Relaxed structures from a DFT study of Mn on Al's site at the prismatic stacking fault on (11-20) in AlN (P63mc)

They can include metastable forms and reference structures, such as a clean host or a free molecule. Learned potentials proposed many of the starting structures, and made any amorphous part.

A guest at one site (Al119MnN120, charge -1, net moment 5 μB), relaxed in r2SCAN:
240
Lattice="9.9579 0 0 0 10.7633 0 -2.4895 0 23.4933" pbc="T T T"
Al 0.013 0.9 0.717
N 3.092 0.896 0.709
Al 4.991 0.898 0.721
N 8.07 0.897 0.71
N 0.599 4.481 0.68
Al 2.495 4.48 0.719
N 5.583 4.485 0.705
Al 7.483 4.483 0.717
Al 0.015 6.274 0.717
N 3.089 6.276 0.713
Al 4.989 6.276 0.72
N 8.071 6.278 0.709
N 0.601 9.871 0.703
Al 2.5 9.867 0.719
N 5.58 9.867 0.711
Al 7.479 9.868 0.718
N 0.6 7.194 2.247
N 0.602 1.79 2.261
Al 2.502 1.795 2.273
N 5.589 1.791 2.265
Al 7.489 1.796 2.277
Al 0.019 3.596 2.263
N 3.104 3.58 2.253
Al 4.992 3.585 2.266
N 8.069 3.589 2.261
Al 2.497 7.176 2.274
N 5.585 7.177 2.261
Al 7.484 7.175 2.271
Al 0.01 8.97 2.261
N 3.095 8.97 2.264
Al 4.992 8.968 2.271
N 8.068 8.971 2.262
N 0.661 4.56 3.688
Al 0.02 0.885 3.83
N 3.105 0.891 3.808
Al 4.993 0.89 3.822
N 8.07 0.892 3.821
Al 2.51 4.491 3.816
N 5.562 4.494 3.804
Al 7.467 4.486 3.825
Al 0.021 6.279 3.812
N 3.105 6.296 3.823
Al 4.993 6.283 3.823
N 8.07 6.283 3.818
N 0.601 9.843 3.806
Al 2.498 9.869 3.823
N 5.586 9.858 3.821
Al 7.486 9.865 3.826
N 0.661 1.638 5.38
Al 2.511 1.785 5.379
N 5.563 1.768 5.38
Al 7.469 1.795 5.379
Mn 0.01 3.585 5.377
N 3.105 3.59 5.38
Al 5.018 3.585 5.379
N 7.902 3.591 5.38
N 0.604 7.173 5.38
Al 2.503 7.178 5.379
N 5.59 7.174 5.38
Al 7.491 7.173 5.379
Al 0.021 8.966 5.379
N 3.093 8.977 5.38
Al 4.994 8.965 5.379
N 8.075 8.971 5.38
Al 0.019 0.873 6.924
N 3.106 0.897 6.949
Al 4.992 0.88 6.933
N 8.07 0.898 6.936
Al 2.508 4.499 6.939
Al 7.466 4.494 6.93
Al 0.02 6.268 6.942
N 3.104 6.303 6.935
Al 4.991 6.274 6.931
N 8.07 6.29 6.94
N 5.586 9.85 6.938
Al 2.497 9.877 6.932
Al 7.485 9.873 6.93
N 5.562 4.486 6.955
N 0.601 9.834 6.952
N 0.66 4.549 7.069
N 0.611 1.78 8.49
Al 2.502 1.814 8.487
N 5.597 1.782 8.488
Al 7.489 1.817 8.483
Al 0.02 3.572 8.495
N 3.112 3.587 8.5
Al 4.993 3.563 8.495
N 8.077 3.597 8.491
N 0.608 7.181 8.508
Al 2.497 7.195 8.488
N 5.593 7.167 8.493
Al 7.485 7.194 8.491
Al 0.011 8.946 8.501
Al 4.993 8.945 8.491
N 3.102 8.977 8.491
N 8.076 8.978 8.493
Al 0.02 0.898 10.009
Al 4.998 0.895 10.006
N 3.102 0.959 10.018
N 8.08 0.961 10.016
N 0.608 4.401 10.049
N 5.594 4.418 10.022
Al 2.501 4.478 10.009
Al 7.49 4.484 10.01
Al 0.023 6.261 10.008
N 3.099 6.336 10.014
Al 4.995 6.269 10.006
N 8.082 6.338 10.018
N 0.611 9.809 10.022
N 5.59 9.805 10.016
Al 2.507 9.871 10.007
Al 7.486 9.873 10.008
Al 2.505 0.894 11.813
Al 7.485 0.895 11.812
N 0.61 0.962 11.822
N 5.589 0.961 11.818
N 3.102 4.421 11.822
N 8.076 4.423 11.825
Al 0.014 4.488 11.827
Al 4.996 4.488 11.815
N 0.61 6.342 11.823
Al 2.505 6.271 11.811
N 5.588 6.343 11.817
Al 7.484 6.274 11.812
N 3.099 9.803 11.819
N 8.078 9.805 11.819
Al 0.016 9.873 11.814
Al 4.995 9.871 11.812
Al 0.008 1.816 13.337
N 3.095 1.784 13.345
Al 4.986 1.815 13.333
N 8.073 1.785 13.345
Al 2.498 3.566 13.335
N 5.584 3.596 13.346
Al 7.475 3.566 13.336
Al 0.007 7.198 13.334
N 3.094 7.166 13.343
Al 4.986 7.197 13.332
N 8.073 7.168 13.344
Al 2.497 8.947 13.333
Al 7.476 8.948 13.333
N 0.605 8.979 13.345
N 5.584 8.979 13.343
N 0.606 3.595 13.354
N 0.596 0.904 14.895
Al 2.494 0.887 14.892
N 5.575 0.904 14.893
Al 7.473 0.887 14.892
Al 0.005 4.495 14.897
N 3.086 4.477 14.894
Al 4.983 4.495 14.893
N 8.064 4.478 14.894
N 0.596 6.287 14.894
Al 2.494 6.269 14.892
N 5.575 6.287 14.892
Al 7.473 6.269 14.891
Al 0.005 9.876 14.893
N 3.085 9.858 14.893
Al 4.984 9.876 14.891
N 8.064 9.858 14.892
Al 0.006 1.796 16.445
N 3.085 1.791 16.443
Al 4.985 1.796 16.443
N 8.064 1.791 16.443
N 0.596 3.59 16.446
Al 2.496 3.585 16.444
N 5.574 3.59 16.443
Al 7.474 3.585 16.443
Al 0.006 7.178 16.445
N 3.085 7.173 16.443
Al 4.985 7.178 16.443
N 8.064 7.173 16.442
N 0.596 8.972 16.444
Al 2.496 8.967 16.444
N 5.574 8.972 16.443
Al 7.474 8.967 16.443
N 0.596 0.897 17.997
Al 2.495 0.895 17.998
N 5.574 0.897 17.996
Al 7.474 0.895 17.996
N -1.894 4.484 17.993
Al 0.006 4.485 17.998
N 3.085 4.484 17.996
Al 4.984 4.485 17.996
N 0.595 6.279 17.997
Al 2.495 6.277 17.997
N 5.574 6.279 17.995
Al 7.474 6.277 17.996
N -1.894 9.865 17.995
Al 0.006 9.867 17.998
N 3.085 9.865 17.996
Al 4.985 9.867 17.997
N -1.894 1.793 19.545
N 3.086 1.793 19.548
N 0.597 3.587 19.547
N 5.575 3.587 19.545
Al 7.475 3.586 19.546
N -1.893 7.175 19.545
N 3.086 7.175 19.548
N 0.596 8.969 19.548
N 5.575 8.969 19.547
Al 7.475 8.968 19.55
Al 0.007 1.793 19.551
Al 4.985 1.793 19.551
Al 2.496 3.587 19.551
Al 0.006 7.175 19.552
Al 4.985 7.175 19.551
Al 2.496 8.968 19.552
N 0.598 0.895 21.099
Al 2.497 0.896 21.105
N 5.576 0.895 21.099
Al 7.476 0.895 21.103
N -1.892 4.484 21.089
Al 0.007 4.484 21.104
N 3.087 4.485 21.097
Al 4.986 4.484 21.103
N 0.597 6.278 21.1
Al 2.497 6.278 21.105
N 5.576 6.278 21.099
Al 7.477 6.277 21.103
N -1.892 9.865 21.097
Al 0.008 9.865 21.105
N 3.087 9.865 21.1
Al 4.987 9.865 21.105
N -1.89 1.792 22.646
N 0.601 3.586 22.648
N 5.576 3.585 22.646
Al 7.476 3.585 22.645
N -1.891 7.176 22.647
Al 0.01 1.794 22.658
N 3.089 1.793 22.651
Al 4.988 1.793 22.659
Al 2.499 3.587 22.657
Al 0.008 7.174 22.661
N 3.088 7.175 22.652
Al 4.989 7.174 22.659
N 0.599 8.968 22.652
Al 2.498 8.969 22.66
N 5.577 8.969 22.651
Al 7.478 8.969 22.657

A guest at one site (Al119MnN120, charge -1, net moment 5 μB), relaxed in r2SCAN:
240
Lattice="9.9579 0 0 0 10.7633 0 -2.4895 0 23.4933" pbc="T T T"
Al 0.013 0.892 0.722
N 3.09 0.893 0.722
Al 4.998 0.888 0.714
N 8.083 0.892 0.735
N 0.583 4.497 0.74
Al 2.488 4.487 0.719
Al 7.488 4.492 0.728
Al 0.013 6.286 0.72
N 3.091 6.284 0.726
Al 4.999 6.282 0.732
N 8.083 6.297 0.721
N 5.579 9.847 0.738
N 0.606 9.86 0.723
Al 2.506 9.867 0.718
Al 7.476 9.87 0.721
N 5.639 4.562 0.856
N 0.609 1.793 2.279
Al 2.509 1.798 2.267
N 5.58 1.792 2.283
Al 7.48 1.796 2.271
Al 0.012 3.587 2.278
N 3.089 3.591 2.283
Al 4.997 3.598 2.281
N 8.082 3.581 2.291
N 0.605 7.179 2.283
Al 2.504 7.177 2.273
N 5.578 7.195 2.297
Al 7.475 7.178 2.27
Al 0.012 8.969 2.272
N 3.088 8.973 2.282
Al 4.988 8.972 2.283
N 8.073 8.972 2.281
Al 0.011 0.899 3.823
N 3.09 0.9 3.833
Al 4.99 0.901 3.827
N 8.069 0.898 3.835
N 0.604 4.485 3.838
Al 2.503 4.485 3.827
Al 7.473 4.483 3.825
Al 0.01 6.276 3.824
N 3.091 6.28 3.834
Al 4.993 6.274 3.827
N 8.067 6.279 3.831
N 0.6 9.868 3.833
Al 2.499 9.871 3.826
N 5.579 9.872 3.84
Al 7.478 9.869 3.825
N 5.577 4.481 3.864
N 0.598 1.791 5.387
Al 2.498 1.797 5.379
N 5.577 1.791 5.393
Al 7.477 1.797 5.379
Al 0.009 3.586 5.38
N 3.086 3.589 5.392
Al 4.986 3.584 5.392
N 8.068 3.59 5.391
N 0.598 7.174 5.386
Al 2.499 7.178 5.378
N 5.577 7.174 5.391
Al 7.476 7.177 5.377
Al 0.008 8.967 5.378
N 3.087 8.973 5.387
Al 4.988 8.967 5.381
N 8.066 8.971 5.387
Al 0.005 0.887 6.929
N 3.085 0.904 6.939
Al 4.984 0.886 6.932
N 8.065 0.904 6.939
N 0.596 4.477 6.94
Al 2.494 4.494 6.932
N 5.575 4.477 6.949
Al 7.473 4.494 6.931
Al 0.005 6.269 6.929
N 3.086 6.286 6.938
Al 4.985 6.268 6.932
N 8.065 6.286 6.938
N 0.596 9.858 6.937
Al 2.495 9.876 6.93
N 5.575 9.858 6.941
Al 7.474 9.876 6.93
N 0.603 1.785 8.486
Al 2.495 1.815 8.489
N 5.582 1.784 8.489
Al 7.474 1.815 8.49
Al 0.005 3.566 8.49
N 3.092 3.596 8.488
Al 4.985 3.565 8.494
N 8.072 3.596 8.488
N 0.603 7.167 8.486
Al 2.495 7.197 8.488
N 5.582 7.167 8.488
Al 7.474 7.197 8.489
Al 0.006 8.948 8.488
Al 4.985 8.947 8.49
N 3.093 8.978 8.486
N 8.072 8.978 8.486
Al 0.012 0.893 10.009
Al 4.991 0.892 10.01
N 3.095 0.959 10.011
N 8.074 0.959 10.012
N 0.605 4.422 10.011
N 5.585 4.421 10.014
Al 2.501 4.489 10.008
Al 7.48 4.488 10.01
Al 0.012 6.275 10.009
N 3.095 6.342 10.011
Al 4.991 6.274 10.01
N 8.073 6.342 10.011
N 0.605 9.802 10.011
N 5.584 9.802 10.012
Al 2.501 9.869 10.008
Al 7.48 9.869 10.009
Al 2.501 0.892 11.813
Al 7.48 0.892 11.815
N 0.605 0.959 11.812
N 5.584 0.959 11.813
N 3.095 4.421 11.809
N 8.074 4.421 11.812
Al 0.011 4.488 11.813
Al 4.99 4.488 11.815
N 0.605 6.342 11.812
Al 2.501 6.274 11.814
N 5.584 6.342 11.813
Al 7.48 6.275 11.815
N 3.095 9.802 11.811
N 8.074 9.802 11.812
Al 0.012 9.869 11.814
Al 4.991 9.869 11.815
Al 0.006 1.815 13.334
N 3.092 1.784 13.335
Al 4.985 1.815 13.334
N 8.071 1.785 13.337
N 0.603 3.596 13.335
Al 2.495 3.565 13.329
N 5.582 3.595 13.336
Al 7.474 3.566 13.334
Al 0.006 7.197 13.334
N 3.093 7.167 13.335
Al 4.985 7.197 13.335
N 8.071 7.167 13.337
Al 2.495 8.947 13.333
Al 7.474 8.947 13.335
N 0.603 8.978 13.337
N 5.582 8.977 13.338
N 0.596 0.904 14.885
Al 2.495 0.886 14.891
N 5.575 0.904 14.885
Al 7.474 0.887 14.894
Al 0.004 4.494 14.891
N 3.086 4.477 14.875
Al 4.984 4.494 14.893
N 8.065 4.477 14.883
N 0.596 6.286 14.885
Al 2.495 6.268 14.892
N 5.575 6.286 14.886
Al 7.474 6.269 14.894
Al 0.005 9.876 14.894
N 3.086 9.858 14.883
Al 4.984 9.876 14.894
N 8.065 9.858 14.886
Al 0.009 1.797 16.445
N 3.088 1.791 16.43
Al 4.988 1.797 16.444
N 8.067 1.791 16.436
N 0.596 3.589 16.431
Al 2.497 3.584 16.432
N 5.579 3.59 16.433
Al 7.477 3.586 16.443
Al 0.009 7.178 16.445
N 3.087 7.174 16.432
Al 4.987 7.177 16.447
N 8.066 7.173 16.437
N 0.598 8.972 16.437
Al 2.499 8.967 16.443
N 5.577 8.971 16.437
Al 7.477 8.967 16.446
N 0.6 0.9 17.99
Al 2.501 0.901 17.997
N 5.58 0.898 17.988
Al 7.479 0.898 18
N -1.886 4.485 17.985
Al 0.014 4.485 17.997
N 3.087 4.481 17.96
Al 4.984 4.482 17.999
N 0.601 6.28 17.989
Al 2.504 6.274 17.997
N 5.578 6.278 17.993
Al 7.478 6.276 18
N -1.89 9.867 17.991
Al 0.01 9.871 17.998
N 3.089 9.871 17.983
Al 4.989 9.869 17.999
N -1.881 1.793 19.545
N 3.091 1.792 19.54
N 0.6 3.591 19.541
Al 2.508 3.598 19.543
N 5.593 3.581 19.533
Al 7.481 3.587 19.546
N -1.885 7.179 19.541
N 3.089 7.195 19.527
N 0.598 8.973 19.541
Al 2.499 8.972 19.541
N 5.583 8.972 19.543
Al 0.019 1.798 19.556
Al 4.99 1.796 19.553
Al 0.015 7.177 19.551
Al 4.985 7.178 19.554
Al 7.481 8.969 19.551
N 3.149 4.562 20.968
N 0.601 0.893 21.101
Al 2.509 0.888 21.11
N 5.594 0.892 21.088
Al 7.482 0.892 21.101
N -1.907 4.497 21.083
Al -0.002 4.487 21.105
Al 4.998 4.492 21.096
N 0.601 6.284 21.098
Al 2.509 6.282 21.092
N 5.593 6.297 21.103
Al 7.482 6.286 21.103
N 3.09 9.846 21.086
N -1.883 9.86 21.1
Al 0.017 9.867 21.105
Al 4.987 9.87 21.102
N 3.149 1.644 22.658
N -1.907 1.772 22.658
Al -0.002 1.795 22.658
Al 4.999 1.785 22.658
N 0.432 3.59 22.658
Mn 2.499 3.592 22.659
N 5.594 3.59 22.658
Al 7.507 3.589 22.658
N -1.879 7.179 22.658
Al 0.022 7.173 22.658
N 3.092 7.179 22.658
Al 4.991 7.178 22.658
N 0.606 8.971 22.658
Al 2.509 8.971 22.658
N 5.582 8.977 22.658
Al 7.482 8.97 22.658
